Relaxed structures: F-43m SiC(100) on Fm-3m SrSe(100)

2 cells of SiC(100) on 1 of SrSe(100), with [001] along [011]; the film is strained by +1.6% and +1.6% in the plane and −1.1% along its normal. The learned potential PET-MAD placed the film on the substrate, for up to three pairs of terminations. DFT then relaxed up to 6 Å on each side of the interface, with the rest of the substrate held and the rest of the film rigid, and the same atoms of each slab alone.

The interface (18 C, 6 Se, 18 Si and 6 Sr atoms), relaxed in r2SCAN+rVV10:
48
Lattice="4.4203 0 0 0 4.4203 0 0 0 50.4" pbc="T T F"
Se 0.001 0.004 6.653
Sr 2.212 2.214 6.735
Sr 0.005 0.005 9.772
Se 2.211 2.214 9.797
Se 0 0 12.908
Sr 2.21 2.21 12.908
Sr 0 0 16.034
Se 2.21 2.21 16.034
Sr 2.214 2.208 19.07
Se 0.006 4.417 19.209
Se 2.247 2.18 22.098
Sr 0.014 4.414 22.799
Si 2.186 2.242 24.383
C 1.031 1.15 25.085
C 3.278 3.397 25.085
Si 2.155 0.059 26.157
Si 4.369 2.273 26.157
C 3.267 1.161 27.242
C 1.042 3.386 27.245
Si 4.364 0.063 28.322
Si 2.155 2.272 28.315
C 1.051 1.169 29.396
C 3.258 3.376 29.396
Si 2.155 0.063 30.472
Si 4.365 2.273 30.472
C 3.26 1.168 31.547
C 1.05 3.378 31.547
Si 4.365 0.063 32.622
Si 2.155 2.273 32.622
C 1.05 1.168 33.698
C 3.26 3.378 33.698
Si 2.155 0.063 34.773
Si 4.365 2.273 34.773
C 3.26 1.168 35.848
C 1.05 3.378 35.848
Si 4.365 0.063 36.923
Si 2.155 2.273 36.923
C 1.038 1.179 37.997
C 3.269 3.369 37.996
Si 2.152 0.063 39.035
Si 4.362 2.274 39.102
C 3.198 1.109 40.152
C 1.107 3.439 40.155
Si 4.361 0.064 41.247
Si 2.153 2.272 41.248
C 0.577 1.637 42.172
C 3.726 2.91 42.173
Si 4.373 2.291 43.797

The strained slab of F-43m SiC(100) alone (18 C and 18 Si atoms), relaxed in r2SCAN+rVV10:
36
Lattice="4.4203 0 0 0 4.4203 0 0 0 33.6" pbc="T T F"
Si 2.153 2.272 6.667
C 1.56 1.676 8.331
C 2.749 2.865 8.331
Si 2.154 0.06 9.24
Si 4.364 2.27 9.24
C 3.325 1.1 10.34
C 0.983 3.441 10.339
Si 2.155 2.271 11.382
Si 4.365 0.061 11.462
C 1.06 1.176 12.501
C 3.249 3.365 12.501
Si 2.155 0.06 13.578
Si 4.365 2.27 13.578
C 3.26 1.165 14.653
C 1.05 3.375 14.653
Si 4.365 0.06 15.728
Si 2.155 2.27 15.728
C 1.05 1.165 16.804
C 3.26 3.375 16.804
Si 2.155 0.06 17.879
Si 4.365 2.27 17.879
C 3.26 1.165 18.954
C 1.05 3.375 18.954
Si 4.365 0.06 20.029
Si 2.155 2.27 20.029
C 1.038 1.177 21.103
C 3.269 3.367 21.102
Si 2.152 0.06 22.141
Si 4.362 2.272 22.208
C 3.198 1.106 23.258
C 1.107 3.437 23.26
Si 4.361 0.062 24.353
Si 2.153 2.27 24.353
C 0.577 1.635 25.277
C 3.726 2.907 25.279
Si 4.373 2.289 26.903

The interface (18 C, 6 Se, 18 Si and 6 Sr atoms), relaxed in r2SCAN+rVV10:
48
Lattice="4.4203 0 0 0 4.4203 0 0 0 50.4" pbc="T T F"
Se 0.001 0.004 6.851
Sr 2.212 2.214 6.932
Sr 0.005 0.005 9.97
Se 2.211 2.214 9.995
Se 0 0 13.106
Sr 2.21 2.21 13.106
Sr 0 0 16.231
Se 2.21 2.21 16.231
Sr 2.212 2.2 19.336
Se 0 4.408 19.347
Se 2.039 2.012 22.457
Sr 4.243 4.217 22.496
C 2.796 2.761 24.164
Si 3.804 1.569 25.26
Si 1.604 3.768 25.26
C 2.701 0.45 26.341
C 0.486 2.665 26.342
Si 1.593 1.556 27.411
Si 3.797 3.762 27.415
C 0.485 0.45 28.491
C 2.694 2.658 28.491
Si 3.8 1.554 29.566
Si 1.59 3.764 29.566
C 2.695 0.449 30.645
C 0.485 2.659 30.645
Si 1.59 1.554 31.72
Si 3.8 3.764 31.72
C 0.485 0.449 32.795
C 2.695 2.659 32.795
Si 3.8 1.554 33.871
Si 1.59 3.764 33.871
C 2.695 0.449 34.946
C 0.485 2.659 34.946
Si 1.59 1.554 36.021
Si 3.8 3.764 36.021
C 0.485 0.449 37.096
C 2.695 2.659 37.096
Si 3.801 1.555 38.163
Si 1.589 3.763 38.163
C 2.695 0.448 39.238
C 0.484 2.66 39.25
Si 1.6 1.544 40.306
Si 3.791 3.776 40.309
C 0.487 0.451 41.393
C 2.694 2.658 41.391
Si 3.998 1.751 42.424
Si 1.386 3.559 42.418
C 0.466 2.676 43.57

The strained slab of F-43m SiC(100) alone (18 C and 18 Si atoms), relaxed in r2SCAN+rVV10:
36
Lattice="4.4203 0 0 0 4.4203 0 0 0 33.6" pbc="T T F"
C 2.986 2.941 7.134
Si 3.609 1.744 8.219
Si 1.789 3.565 8.219
C 2.674 0.465 9.265
C 0.509 2.63 9.265
Si 3.809 3.765 10.323
Si 1.585 1.541 10.361
C 0.482 0.439 11.424
C 2.702 2.658 11.415
Si 3.799 1.551 12.497
Si 1.594 3.756 12.496
C 2.696 0.444 13.573
C 0.486 2.654 13.573
Si 1.591 1.549 14.648
Si 3.801 3.759 14.648
C 0.486 0.444 15.724
C 2.696 2.654 15.724
Si 3.801 1.549 16.799
Si 1.591 3.759 16.799
C 2.696 0.444 17.874
C 0.486 2.654 17.874
Si 1.591 1.549 18.949
Si 3.801 3.759 18.949
C 0.486 0.444 20.025
C 2.696 2.654 20.025
Si 3.802 1.55 21.091
Si 1.589 3.758 21.091
C 2.696 0.443 22.167
C 0.485 2.655 22.179
Si 1.601 1.539 23.234
Si 3.791 3.77 23.237
C 0.488 0.446 24.321
C 2.695 2.653 24.319
Si 1.387 3.554 25.347
Si 3.999 1.746 25.353
C 0.467 2.671 26.498
